Relaxed structures: Amm2 La4O4Se3(110) on F-43m CdTe(110)

1 cell of La4O4Se3(110) on 4 of CdTe(110), with [1-10] along [1-10]; the film is strained by −0.8% and −2.5% in the plane and +1.1% along its normal. The learned potential PET-MAD placed the film on the substrate, for up to three pairs of terminations. DFT then relaxed up to 6 Å on each side of the interface, with the rest of the substrate held and the rest of the film rigid, and the same atoms of each slab alone.

The interface (40 Cd, 40 La, 40 O, 30 Se and 40 Te atoms), relaxed in r2SCAN+rVV10:
190
Lattice="9.2304 0 0 0 13.0538 0 0 0 56" pbc="T T F"
Te 4.613 5.041 7.476
Te 9.228 5.041 7.476
Te 4.613 11.568 7.476
Te 9.228 11.568 7.476
Cd 2.304 3.733 8.282
Cd 6.919 3.733 8.282
Cd 2.304 10.26 8.282
Cd 6.919 10.26 8.282
Cd 4.614 6.459 9.896
Cd 9.229 6.459 9.896
Cd 4.614 12.986 9.896
Cd 9.229 12.986 9.896
Te 2.305 1.579 10.024
Te 6.92 1.579 10.024
Te 2.305 8.106 10.024
Te 6.92 8.106 10.024
Cd 2.308 3.264 12.287
Cd 6.923 3.264 12.287
Te 0 4.895 12.287
Te 4.615 4.895 12.287
Cd 2.308 9.79 12.287
Cd 6.923 9.79 12.287
Te 0 11.422 12.287
Te 4.615 11.422 12.287
Cd 0 0 14.594
Cd 4.615 0 14.594
Te 2.308 1.632 14.594
Te 6.923 1.632 14.594
Cd 0 6.527 14.594
Cd 4.615 6.527 14.594
Te 2.308 8.159 14.594
Te 6.923 8.159 14.594
Cd 2.308 3.264 16.902
Cd 6.923 3.264 16.902
Te 0 4.895 16.902
Te 4.615 4.895 16.902
Cd 2.308 9.79 16.902
Cd 6.923 9.79 16.902
Te 0 11.422 16.902
Te 4.615 11.422 16.902
Cd 0 0 19.209
Cd 4.615 0 19.209
Te 2.308 1.632 19.209
Te 6.923 1.632 19.209
Cd 0 6.527 19.209
Cd 4.615 6.527 19.209
Te 2.308 8.159 19.209
Te 6.923 8.159 19.209
Cd 2.308 3.264 21.517
Cd 6.923 3.264 21.517
Te 0 4.895 21.517
Te 4.615 4.895 21.517
Cd 2.308 9.79 21.517
Cd 6.923 9.79 21.517
Te 0 11.422 21.517
Te 4.615 11.422 21.517
Cd 0 0 23.825
Cd 4.615 0 23.825
Te 2.308 1.632 23.825
Te 6.923 1.632 23.825
Cd 0 6.527 23.825
Cd 4.615 6.527 23.825
Te 2.308 8.159 23.825
Te 6.923 8.159 23.825
Cd 2.558 10.184 25.755
Cd 6.655 9.924 25.946
Te 9.164 11.217 25.914
Cd 2.095 3.287 26.091
Te 4.632 4.661 26.063
Cd 7.221 3.201 26.164
Te 4.735 11.85 26.324
Te 0.021 5.134 26.435
Cd 3.771 6.396 27.951
Te 2.003 1.24 28.096
Te 6.809 8.116 28.136
Te 2.76 8.953 28.221
Cd 9.034 12.461 28.361
Te 7.282 1.677 28.66
Cd 4.591 0.765 28.959
Cd 0.199 8.625 29.035
Se 3.497 3.377 30.052
La 7.76 5.778 30.076
O 3.732 6.589 30.118
Se 9.08 10.857 30.579
O 0.337 6.945 30.713
La 4.88 8.287 30.84
O 5.007 0.207 31.012
La 0.598 1.959 31.01
Se 5.489 3.981 31.348
La 2.322 5.885 31.702
O 6.879 7.196 31.66
O 2.065 0.719 31.919
La 6.831 12.465 31.858
Se 2.82 10.199 32.074
O 8.637 0.776 32.58
La 4.077 1.571 32.617
Se 8.597 4.299 32.605
La 8.789 8.309 32.608
O 4.119 7.007 32.797
Se 5.023 10.303 33.217
O 1.311 7.148 33.567
La 1.228 12.449 33.56
O 6.011 0.67 33.694
La 6.016 5.991 33.677
Se 2.083 3.687 33.999
O 7.843 7.285 34.501
Se 7.775 10.801 34.479
O 3.181 0.316 34.6
La 7.811 1.855 34.553
La 3.188 8.201 34.57
Se 4.315 3.7 35.114
La 0.371 5.959 35.426
O 0.395 0.66 35.453
O 5.132 7.218 35.541
La 5.151 12.48 35.543
Se 1.22 10.231 35.875
O 6.94 0.717 36.423
La 2.328 1.642 36.424
Se 6.948 4.294 36.425
O 2.325 6.878 36.424
La 6.942 8.409 36.421
Se 3.445 10.221 36.98
O 8.771 7.187 37.33
La 8.718 12.463 37.309
O 4.253 0.655 37.381
La 4.3 5.935 37.404
Se 0.358 3.704 37.74
O 1.462 0.351 38.289
La 6.079 1.882 38.286
O 6.077 7.244 38.288
La 1.465 8.169 38.289
Se 6.085 10.821 38.29
Se 2.583 3.694 38.845
O 7.908 0.66 39.195
La 7.855 5.936 39.174
O 3.39 7.182 39.246
La 3.437 12.462 39.269
Se 8.725 10.231 39.605
O 5.215 0.717 40.153
La 0.603 1.642 40.154
Se 5.223 4.294 40.155
O 0.6 6.878 40.154
La 5.216 8.409 40.151
Se 1.72 10.221 40.71
La 6.992 12.463 41.039
O 2.528 0.655 41.111
La 2.575 5.935 41.134
O 7.045 7.187 41.06
Se 7.863 3.704 41.47
O 8.967 0.351 42.019
La 4.354 1.882 42.017
O 4.352 7.244 42.018
La 8.97 8.169 42.019
Se 4.36 10.821 42.02
Se 0.857 3.694 42.575
O 6.182 0.66 42.925
La 6.13 5.936 42.904
O 1.665 7.182 42.976
La 1.687 12.457 43.016
Se 7.109 10.241 43.486
O 8.062 6.927 43.791
O 3.455 0.697 43.886
La 8.131 1.664 43.856
La 3.465 8.353 43.894
Se 3.668 4.205 43.976
Se 0.122 10.183 44.61
O 5.201 7.132 44.725
O 0.733 0.598 44.815
La 0.65 5.953 44.795
La 5.305 12.478 44.752
Se 6.971 4.14 45.388
O 7.134 0.602 45.631
La 2.478 1.839 45.725
O 2.476 7.197 45.89
La 6.931 8.084 46.041
Se 3.054 10.671 46.054
O 9.025 7.209 46.548
O 4.463 0.668 46.589
Se 8.981 3.619 46.65
La 4.32 5.73 46.61
La 8.851 12.623 46.937
La 1.265 8.543 47.237
La 6.367 2.03 47.448
O 1.739 0.412 47.547
O 5.722 6.978 47.482
Se 5.973 10.608 47.517
Se 3.692 3.228 48.342
La 3.553 12.794 48.297
O 7.66 0.687 48.401
Se 8.115 10.084 48.56

The strained slab of Amm2 La4O4Se3(110) alone (40 La, 40 O and 30 Se atoms), relaxed in r2SCAN+rVV10:
110
Lattice="9.2304 0 0 0 13.0538 0 0 0 32" pbc="T T F"
Se 3.154 3.561 6.69
O 3.659 7.199 6.817
La 7.748 6.29 6.873
Se 7.622 9.789 6.917
O 5.508 0.447 7.732
Se 5.303 4.101 7.709
O 0.328 6.943 7.656
La 4.931 8.556 7.758
La 0.78 1.999 7.919
La 2.441 6.112 8.298
O 2.248 0.693 8.643
O 6.836 7.192 8.604
Se 2.292 10.119 8.556
La 6.952 12.299 8.594
La 4.326 1.593 9.177
Se 8.261 4.162 9.156
O 8.816 0.664 9.301
La 8.813 8.372 9.472
O 4.179 7.147 9.583
Se 4.277 10.696 9.828
O 1.34 7.127 10.402
La 1.409 12.483 10.406
O 6.091 0.652 10.474
La 6.001 5.974 10.463
Se 1.946 3.652 10.614
La 7.852 1.815 11.311
O 7.839 7.245 11.317
Se 7.645 10.773 11.254
O 3.218 0.424 11.417
La 3.171 8.202 11.367
Se 4.18 3.728 11.752
O 0.418 0.626 12.238
La 0.38 5.951 12.199
O 5.123 7.234 12.327
La 5.152 12.523 12.312
Se 1.22 10.237 12.657
O 6.939 0.723 13.205
La 2.327 1.648 13.206
Se 6.948 4.301 13.207
O 2.324 6.884 13.206
La 6.941 8.415 13.204
Se 3.445 10.227 13.762
O 8.77 7.194 14.112
La 8.717 12.47 14.091
O 4.252 0.662 14.164
La 4.299 5.941 14.186
Se 0.357 3.71 14.522
O 1.462 0.357 15.071
La 6.079 1.888 15.069
O 6.077 7.25 15.07
La 1.465 8.175 15.071
Se 6.085 10.828 15.072
Se 2.582 3.7 15.627
O 7.907 0.667 15.977
La 7.855 5.943 15.957
O 3.39 7.189 16.029
La 3.437 12.468 16.051
Se 8.725 10.237 16.387
O 5.214 0.723 16.936
La 0.602 1.648 16.936
Se 5.222 4.301 16.937
O 0.599 6.884 16.936
La 5.216 8.415 16.934
Se 1.719 10.227 17.492
O 7.045 7.194 17.842
La 6.992 12.47 17.822
O 2.527 0.662 17.894
La 2.574 5.941 17.916
Se 7.862 3.71 18.253
O 8.967 0.357 18.801
La 4.353 1.888 18.799
O 4.351 7.25 18.801
La 8.97 8.175 18.802
Se 4.359 10.828 18.802
Se 0.857 3.7 19.357
O 6.182 0.667 19.707
La 6.129 5.943 19.687
O 1.664 7.189 19.759
La 1.686 12.463 19.799
Se 7.109 10.247 20.268
La 8.13 1.67 20.638
O 8.061 6.933 20.574
O 3.454 0.704 20.669
La 3.465 8.359 20.677
Se 3.668 4.212 20.758
Se 0.121 10.19 21.393
O 5.201 7.139 21.508
La 5.304 12.485 21.535
O 0.732 0.604 21.597
La 0.649 5.96 21.577
Se 6.97 4.147 22.17
O 7.133 0.609 22.414
La 2.478 1.845 22.508
O 2.476 7.203 22.673
La 6.931 8.091 22.824
Se 3.054 10.678 22.836
O 9.024 7.215 23.33
O 4.463 0.675 23.372
Se 8.981 3.625 23.432
La 4.319 5.737 23.392
La 8.85 12.63 23.719
La 1.264 8.549 24.019
La 6.367 2.036 24.23
O 1.738 0.419 24.329
O 5.721 6.985 24.264
Se 5.973 10.615 24.299
Se 3.691 3.235 25.124
La 3.552 12.8 25.08
O 7.659 0.693 25.184
Se 8.114 10.09 25.342
